Relaxed structures: amorphous Hf66Zr19La15 oxide

A learned potential made each cell by melting and quenching, and DFT then relaxed it at 0 K.

A cell of the glass, with its volume free (Hf23La6O67Zr6), relaxed in r2SCAN+rVV10:
102
Lattice="10.9985 0 0 0 10.9985 0 0 0 10.9985" pbc="T T T"
La 3.793 1.782 0.076
Zr 3.402 5.422 0.186
O 7.773 9.09 0.252
O 8.511 6.634 0.414
O 0.598 7.605 0.527
Hf 7.906 2.446 0.571
Hf 9.662 8.435 0.634
O 2.202 9.726 0.629
O 5.87 2.338 0.738
Hf 6.584 7.425 0.751
O 1.161 1.411 0.916
O 10.479 10.199 0.946
Hf 0.327 3.343 1.11
O 4.706 6.756 1.196
Hf 4.015 9.054 1.192
O 4.625 10.921 1.618
O 10.656 5.206 1.669
O 7.434 4.083 1.794
O 2.307 5.815 1.848
O 4.014 3.751 1.921
O 9.607 2.312 1.986
O 5.972 8.871 2.148
Hf 1.131 10.751 2.143
Zr 8.714 5.53 2.274
Hf 0.748 6.879 2.437
O 7.215 1.447 2.509
O 9.756 7.575 2.577
Hf 5.806 3.059 2.699
O 6.992 6.597 2.703
O 3.542 8.326 2.996
O 1.137 3.321 3.074
Hf 6.096 10.725 3.083
O 0.888 8.803 3.198
Zr 2.834 4.542 3.392
O 8.173 10.195 3.411
Zr 8.982 1.126 3.53
O 10.633 10.988 3.511
O 2.449 0.352 3.587
Hf 5.379 7.493 3.646
O 5.1 1.489 3.951
O 9.409 4.846 4.046
O 4.193 5.897 4.025
Hf 9.895 9.08 4.184
O 1.171 5.702 4.319
O 6.667 3.766 4.429
O 5.414 9.48 4.535
Hf 0.012 3.743 4.816
O 8.41 7.949 4.847
O 3.827 3.56 4.884
La 2.643 9.191 4.987
Hf 3.071 1.566 5.096
O 9.776 2.172 5.108
O 7.467 0.806 5.402
O 5.934 6.89 5.555
La 8.047 5.82 5.681
O 0.244 8.163 5.699
O 1.493 2.649 5.774
Zr 6.177 2.445 5.854
O 2.988 7.192 6.028
O 9.708 10.21 6.035
Hf 4.301 5.536 6.104
O 2.495 0.047 6.345
La 7.05 9.268 6.292
Hf 1.177 6.377 6.421
O 4.567 1.428 6.594
O 10.776 4.794 6.552
Hf 9.036 1.099 6.783
O 5.472 4.047 7.003
O 2.53 4.967 7.06
O 7.832 2.688 7.18
O 4.794 9.386 7.221
O 8.907 7.57 7.329
Hf 10.409 8.876 7.521
Hf 3.777 0.057 7.974
O 7.721 5.282 7.952
O 4.826 6.266 7.969
O 10.315 2.12 8.06
O 0.882 7.464 8.12
La 1.574 3.275 8.175
O 8.323 10.765 8.19
O 6.83 8.549 8.615
Zr 9.062 3.755 8.717
Hf 4.745 8.081 8.788
O 0.538 10.026 8.779
Hf 5.912 4.7 8.877
O 2.659 1.441 9.012
O 3.117 9.393 9.05
Hf 8.417 6.83 9.162
O 9.869 5.444 9.266
O 5.325 0.365 9.36
O 9.819 8.367 9.61
Hf 1.503 8.451 9.831
Hf 6.988 10.309 9.757
O 7.387 3.527 9.854
O 4.364 4.086 9.99
O 6.425 6.367 9.984
La 10.531 0.626 10.102
O 3.059 7.068 10.052
O 9.893 2.988 10.58
O 5.325 8.843 10.62
O 8.185 0.685 10.682
O 1.802 3.959 10.83

A cell of the glass, with its volume free (Hf23La4O66Zr7), relaxed in r2SCAN+rVV10:
100
Lattice="11.1102 0 0 0 11.1102 0 0 0 11.1102" pbc="T T T"
O 3.498 8.178 0.246
O 3.619 1.807 0.305
La 1.074 7.095 0.333
Hf 0.213 0.067 0.406
Hf 7.001 4.624 0.395
O 1.241 9.459 0.626
O 6.834 2.559 0.754
Hf 8.643 1.529 0.873
O 0.021 4.355 0.908
O 2.971 5.746 0.974
O 8.284 5.775 1.404
O 5.538 6.743 1.59
O 9.709 11.093 1.671
O 1.258 1.018 1.754
O 3.931 10.645 1.771
O 3.239 3.534 1.983
O 7.334 0.598 2.339
Hf 3.016 1.51 2.329
O 11.011 6.668 2.293
O 6.153 4.322 2.448
Hf 9.956 4.942 2.355
Zr 4.316 5.207 2.406
O 8.878 3.049 2.524
Hf 7.285 7.205 2.627
O 8.966 8.426 2.575
Zr 6.487 2.386 2.888
O 6.674 9.198 3.161
Zr 8.559 10.297 3.232
O 4.856 1.351 3.427
Hf 4.965 10.257 3.503
O 8.814 6.293 3.817
Hf 10.457 7.718 3.963
O 2.551 2.405 4.197
O 10.699 4.376 4.175
O 3.659 5.63 4.209
O 4.189 8.503 4.168
O 10.469 9.749 4.23
O 6.393 6.489 4.308
O 1.308 7.6 4.304
O 2.954 10.863 4.281
O 7.401 2.312 4.592
Zr 9.351 2.928 4.803
O 10.799 1.657 4.986
Hf 2.294 9.088 5.02
La 1.786 4.421 5.16
O 8.414 11.051 5.157
Hf 4.717 6.914 5.413
Hf 3.651 1.363 5.503
O 5.375 11.001 5.476
Hf 8.04 6.387 5.717
O 5.203 2.59 5.924
O 8.348 4.47 5.903
O 9.892 7.21 5.913
Zr 10.455 11.025 5.907
Zr 6.928 1.197 6.332
O 1.065 9.779 6.408
O 3.38 8.153 6.487
O 6.386 7.526 6.582
O 8.749 2.132 6.812
O 2.714 2.93 6.785
O 3.963 5.592 6.828
O 1.292 5.833 7.054
O 3.452 0.538 7.422
Hf 4.742 3.789 7.478
O 9.783 10.03 7.525
O 0.558 0.826 7.622
O 8.522 6.156 7.837
La 4.853 9.736 7.818
Hf 8.162 3.837 7.907
O 6.351 4.972 7.871
Zr 10.622 6.248 7.91
O 6.938 10.993 7.888
O 6.499 2.524 8.053
O 10.235 4.116 8.1
Hf 2.629 7.043 8.112
Hf 2.095 1.772 8.409
Hf 0.747 9.935 8.506
Hf 6.765 6.94 8.564
O 0.643 7.824 8.567
O 4.753 7.422 8.851
O 2.653 9.109 8.922
Hf 8.498 10.277 9.046
O 3.921 2.986 9.123
O 7.556 8.62 9.233
O 2.883 5.784 9.659
O 1.413 3.194 9.786
O 1.734 0.228 9.901
O 10.763 5.872 9.915
O 10.371 10.122 9.959
O 4.806 10.514 9.979
La 5.679 1.461 10.068
Hf 10.606 3.827 10.142
O 8.384 3.88 10.09
O 6.577 6.258 10.398
O 7.882 0.494 10.455
Hf 4.512 6.62 10.768
O 10.302 1.869 10.901
Hf 3.055 3.752 10.969
Hf 3.161 10.065 11.029
O 4.966 4.491 11.105

A cell of the glass, with its volume free (Hf22La6O65Zr6), relaxed in r2SCAN+rVV10:
99
Lattice="10.9267 0 0 0 10.9267 0 0 0 10.9267" pbc="T T T"
O 5.231 1.703 0.069
O 6.171 7.457 0.089
O 3.675 7.915 0.118
O 1.612 9.571 0.095
O 0.626 2.845 0.23
O 7.959 3.848 0.339
Hf 1.461 4.751 0.35
Hf 10.492 9.85 0.277
Hf 6.879 0.286 0.414
O 8.416 9.817 0.464
La 3.624 10.599 0.464
O 5.349 5.038 0.676
O 8.382 6.347 0.774
O 10.285 7.961 1.074
Hf 7.479 8.282 1.529
O 2.89 5.014 1.604
Zr 4.434 6.674 1.603
O 10.832 0.203 1.74
O 10.873 5.356 1.826
O 6.105 9.71 1.765
O 2.652 1.779 2.049
Hf 8.924 4.52 1.996
O 6.784 1.288 2.123
Hf 0.513 1.955 2.082
La 5.327 3.074 2.061
O 9.776 2.901 2.685
O 6.175 7.143 2.754
O 3.031 7.324 2.94
Hf 10.248 7.215 2.954
O 3.42 10.233 3.01
O 7.275 4.017 3.132
O 8.641 8.562 3.179
O 4.734 5.156 3.541
O 8.763 5.943 3.515
O 0.161 9.08 3.581
Hf 2.95 1.083 3.942
La 2.382 5.075 3.944
Zr 2.162 8.871 3.87
O 8.517 0.497 3.965
O 4.827 1.85 4.02
O 1.055 2.083 4.019
La 6.253 10.672 3.989
Zr 6.608 5.675 4.16
O 0.727 6.762 4.356
Hf 9.466 9.895 4.683
La 8.462 2.563 4.896
O 1.793 10.798 5.152
O 6.196 3.931 5.58
O 7.723 9.317 5.595
O 2.899 2.379 5.671
O 2.664 8.384 5.708
O 10.499 3.413 5.838
O 4.438 10.899 5.838
O 6.759 1.354 5.972
O 10.196 0.439 6.145
Hf 0.882 1.882 6.071
Hf 4.93 2.296 6.09
O 2.327 5.685 6.091
O 6.978 6.391 6.099
O 10.158 8.654 6.26
Hf 0.75 7.166 6.402
O 9.799 6.239 6.625
Zr 2.918 10.094 6.879
Hf 8.225 7.847 7.09
Hf 6.429 4.867 7.382
O 4.454 4.004 7.491
O 8.285 4.026 7.567
Hf 10.365 4.486 7.589
O 1.451 0.593 7.655
O 1.277 8.827 7.676
O 1.372 3.343 7.763
O 6.301 8.512 7.777
Hf 10.57 10.116 7.831
La 6.708 10.782 7.828
O 4.87 1.5 7.979
Hf 2.764 5.119 7.953
O 0.856 6.005 8.099
O 8.694 9.617 8.135
O 10.081 2.457 8.46
O 3.35 6.908 8.619
O 5.763 6.156 8.801
O 3.534 9.477 8.765
O 8.341 6.797 8.988
O 6.446 3.764 9.239
Hf 0.983 1.899 9.298
Hf 5.081 8.088 9.307
Zr 4.403 2.687 9.469
Hf 8.416 3.028 9.453
O 10.638 8.49 9.504
O 10.743 0.239 9.647
Zr 1.934 8.131 9.602
O 7.771 1.199 9.73
O 10.011 4.737 9.709
O 2.839 4.164 9.83
O 2.838 1.433 9.906
O 5.71 10.05 10.075
Hf 9.918 6.729 10.268
Hf 6.839 5.585 10.435
O 1.107 6.524 10.569

A cell of the glass, with its volume free (Hf22La4O64Zr7), relaxed in r2SCAN+rVV10:
97
Lattice="10.9558 0 0 0 10.9558 0 0 0 10.9558" pbc="T T T"
Hf 10.922 6.147 0.005
Hf 1.435 9.969 0
O 1.211 4.487 0.085
O 3.702 5.778 0.326
O 6.245 0.753 0.425
O 9.421 4.573 0.526
O 7.657 9.534 0.541
Hf 4.729 10.283 0.544
O 1.008 7.867 0.595
La 10.702 2.475 0.856
O 5.256 8.257 0.872
O 2.85 10.682 1.272
Hf 3.262 4.053 1.448
O 0.07 10.065 1.537
O 4.594 2.393 1.598
O 7.575 6.298 1.606
Hf 9.03 10.556 1.638
Zr 7.043 8.289 2.047
O 10.549 6.347 2.058
O 1.989 2.551 2.31
O 9.549 1.279 2.537
Zr 0.297 8.195 2.535
O 4.794 4.709 2.615
O 9.139 8.607 2.618
O 4.963 10.554 2.571
Hf 3.345 1.03 2.797
O 2.232 5.197 2.789
Hf 9.02 5.182 2.767
La 3.9 6.95 2.803
O 7.875 3.51 2.937
O 10.382 3.739 3.078
O 7.546 10.242 3.178
Zr 5.945 3.228 3.403
O 2.101 8.368 3.487
O 6.038 7.71 3.658
Hf 1.246 3.927 4.03
O 4.781 1.681 4.107
Hf 9.249 2.111 4.339
O 2.496 0.218 4.375
Zr 5.945 10.87 4.434
O 10.648 8.162 4.517
O 8.898 5.885 4.636
O 7.194 1.635 4.713
Zr 8.889 9.339 4.767
O 0.255 2.253 4.936
O 6.135 4.489 4.928
O 4.387 9.489 5.137
O 2.73 3.138 5.174
O 9.364 0.203 5.254
O 0.77 5.288 5.325
O 4.052 6.66 5.338
Hf 2.331 9.266 5.359
O 7.045 9.327 5.516
Hf 5.565 7.914 5.776
Hf 1.759 1.417 5.97
Hf 10.584 6.732 5.951
O 8.698 3.164 6.061
O 0.922 10.49 6.069
Hf 7.743 4.939 6.175
La 4.12 4.584 6.378
O 5.81 0.429 6.533
O 1.329 7.728 6.591
O 9.355 8.414 6.665
O 6.886 6.708 6.8
Zr 7.148 1.94 6.988
O 9.284 5.873 7.314
O 3.354 1.28 7.378
O 6.442 3.806 7.383
O 2.995 9.551 7.374
O 5.309 8.573 7.735
La 10.274 10.673 7.733
O 0.817 1.66 7.766
Zr 4.641 10.67 8.003
O 2.637 3.864 8.131
O 8.469 1.06 8.187
Hf 8.266 7.502 8.208
Hf 2.044 8.102 8.421
O 3.65 6.639 8.59
O 6.116 1.391 8.861
O 8.377 9.377 8.88
Hf 2.376 1.943 9.02
O 1.092 6.414 9.244
O 0.673 9.347 9.186
Hf 2.658 5.165 9.648
O 6.702 6.753 9.566
Hf 5.006 7.817 9.634
O 5.711 9.8 9.709
Hf 7.549 0.005 9.806
O 3.872 0.688 9.889
O 9.237 6.645 9.901
O 3.212 8.948 10.117
O 1.139 1 10.42
O 3.472 3.266 10.394
Hf 5.346 2.316 10.528
O 6.589 3.839 10.645
Hf 7.711 5.435 10.77
O 9.14 0.705 10.89

A cell of the glass, with its volume free (Hf22La6O65Zr6), relaxed in r2SCAN+rVV10:
99
Lattice="10.7703 0 0 0 10.7703 0 0 0 10.7703" pbc="T T T"
Hf 5.906 6.73 0.009
O 10.366 0.69 0.34
O 7.96 2.615 0.431
O 6.561 4.986 0.673
O 2.58 8.105 0.83
Hf 5.359 1.01 0.9
O 7.399 7.831 0.867
O 3.361 1.311 1.003
Hf 9.998 2.56 0.951
O 3.377 4.776 1.03
O 10.291 8.518 1
Hf 10.021 6.493 1.092
O 9.596 4.545 1.519
O 1.36 2.869 1.561
O 1.177 5.961 1.677
O 4.956 7.406 1.666
O 4.901 9.968 1.837
O 7.987 10.098 2.109
O 1.961 10.251 2.099
O 6.07 1.923 2.496
Hf 6.478 8.568 2.506
Zr 3.342 8.765 2.518
La 7.549 4.131 2.606
O 9.057 2.076 2.813
Hf 2.243 4.571 2.753
Zr 2.29 1.342 2.902
O 9.663 6.856 3.063
La 10.246 9.281 3.122
O 3.581 2.948 3.263
Hf 7.515 0.825 3.417
O 7.085 7.137 3.767
O 5.668 4.744 3.876
O 6.318 10.052 4.032
O 0.773 0.489 4.082
O 1.899 8.574 4.095
O 1.212 3.434 4.163
O 3.415 0.228 4.316
O 4.532 8.061 4.326
O 3.105 5.586 4.369
O 8.739 0.16 4.805
Zr 4.924 3.067 4.794
O 6.893 2.416 4.904
La 10.117 2.172 4.952
O 8.814 4.392 4.976
Hf 5.804 6.369 5.04
O 0.736 6.051 5.125
Zr 9.507 6.382 5.061
O 9.277 8.353 5.26
Hf 4.927 10.153 5.395
Hf 2.679 7.282 5.515
Hf 1.583 10.182 5.658
Hf 1.688 4.418 5.923
O 3.328 3.224 6.148
O 7.494 6.264 6.292
O 4.972 1.18 6.41
O 5.585 4.483 6.353
O 3.426 9.232 6.433
O 1.15 8.305 6.475
Hf 8.626 9.781 6.505
O 10.526 10.49 6.53
Hf 7.639 3.681 6.573
O 4.665 7.039 6.749
O 1.874 1.037 6.771
O 8.928 2.25 6.832
O 6.45 9.773 6.793
O 2.519 5.832 7.14
O 0.469 3.649 7.255
O 10.033 6.293 7.435
Hf 3.423 1.741 7.702
Hf 4.394 5.224 7.885
O 8.929 8.397 8.086
O 6.539 2.537 8.174
Hf 0.32 8.034 8.238
O 8.339 0.161 8.276
Hf 6.38 0.55 8.251
O 8.391 4.461 8.312
Hf 7.957 6.595 8.288
Zr 4.307 8.552 8.299
La 10.573 1.328 8.373
O 4.35 10.658 8.627
O 3.774 3.521 8.687
Zr 10.582 4.837 8.876
O 6.187 5.429 8.929
O 2.412 8.452 8.888
O 6.256 7.994 9.107
O 0.049 9.752 9.164
O 2.176 1.602 9.379
O 4.062 6.561 9.562
O 10.159 3.138 9.811
O 1.682 4.506 9.843
O 0.545 6.706 9.828
Hf 6.911 3.644 9.912
O 8.901 6.216 10.06
O 6.504 0.194 10.234
La 8.65 9.688 10.448
O 5.14 2.727 10.585
Hf 3.006 3.069 10.618
La 1.797 10.213 10.581
Hf 2.35 6.292 10.72

A cell of the glass, with its volume free (Hf23La4O66Zr7), relaxed in r2SCAN+rVV10:
100
Lattice="10.7767 0 0 0 10.7767 0 0 0 10.7767" pbc="T T T"
Hf 10.158 5.746 0.275
O 5.062 6.517 0.281
O 8.056 6.982 0.333
Hf 0.742 8.993 0.534
Hf 3.635 2.874 0.7
O 2.473 7.549 0.679
O 2.604 10.068 0.742
O 6.769 1.138 1.08
Hf 7.716 2.968 1.081
Hf 4.238 8.661 1.103
O 6.246 8.903 1.164
O 10.519 7.435 1.335
O 0.243 0.086 1.392
O 9.71 2.297 1.375
O 3.308 4.919 1.477
O 6.748 4.864 1.48
O 0.313 4.707 1.743
Zr 7.592 7.964 2.117
O 8.533 9.661 2.347
O 2.423 2.079 2.357
O 4.812 3.055 2.452
Hf 5.109 5.464 2.489
O 4.311 10.126 2.519
Zr 0.404 2.933 2.681
O 4.047 7.387 2.811
La 1.621 6.599 2.911
O 1.096 9.166 2.913
O 7.477 2.792 3.026
Zr 2.426 10.741 2.961
La 6.175 0.74 3.213
Hf 10.051 10.35 3.329
O 6.378 6.938 3.356
O 0.621 1.045 3.905
O 1.729 4.016 3.9
Hf 3.5 3.09 4.043
O 10.009 3.387 4.348
O 4.459 4.94 4.332
O 10.419 6.311 4.317
O 6.485 9.506 4.309
Hf 5.019 8.245 4.511
O 8.751 0.897 4.599
O 3.569 1.097 4.575
O 3.251 9.274 4.748
Hf 7.976 3.14 4.887
O 9.837 9.333 5
O 2.211 6.165 5.145
O 7.459 4.94 5.333
O 6.113 2.192 5.422
Zr 0.584 4.818 5.533
Zr 10.444 1.458 5.837
Hf 9.745 7.498 5.774
O 7.739 7.619 6.01
O 3.447 3.42 6.126
O 5.03 7.057 6.231
Hf 3.303 10.596 6.252
O 1.318 0.185 6.376
O 0.729 2.985 6.443
Hf 3.617 5.501 6.379
La 7.688 10.153 6.426
O 8.795 2.714 6.711
O 0.792 8.006 6.749
O 5.173 9.648 6.666
Hf 6.861 6.01 6.849
O 10.145 5.799 6.904
Hf 5.149 2.659 7.089
O 5.325 4.639 7.335
O 9.715 0.369 7.377
O 1.837 5.153 7.379
O 9.285 8.662 7.678
O 3.715 1.336 7.84
Zr 0.397 9.738 7.8
O 2.939 9.588 8.02
O 6.61 1.723 8.154
Hf 4.8 8.399 8.234
Hf 0.705 6.653 8.276
O 7.724 4.969 8.366
La 1.759 3.066 8.494
O 3.533 6.804 8.495
Zr 8.407 3.061 8.658
O 6.517 7.205 8.735
O 7.05 9.81 8.925
O 10.352 2.727 9.231
O 1.014 0.247 9.314
O 9.738 6.721 9.309
O 0.996 8.376 9.38
Hf 8.413 8.363 9.447
Hf 3.042 0.169 9.675
O 3.643 4.038 9.783
Hf 6.424 0.687 9.923
O 4.608 9.495 9.94
O 8.34 1.465 10.042
O 1.164 5.481 9.989
O 6.505 3.407 10.16
Hf 6.803 5.473 10.236
O 9.67 9.714 10.292
Hf 3.192 5.912 10.372
Hf 10.274 1.068 10.513
O 4.549 1.318 10.489
O 2.065 1.983 10.596
O 8.722 4.403 10.655
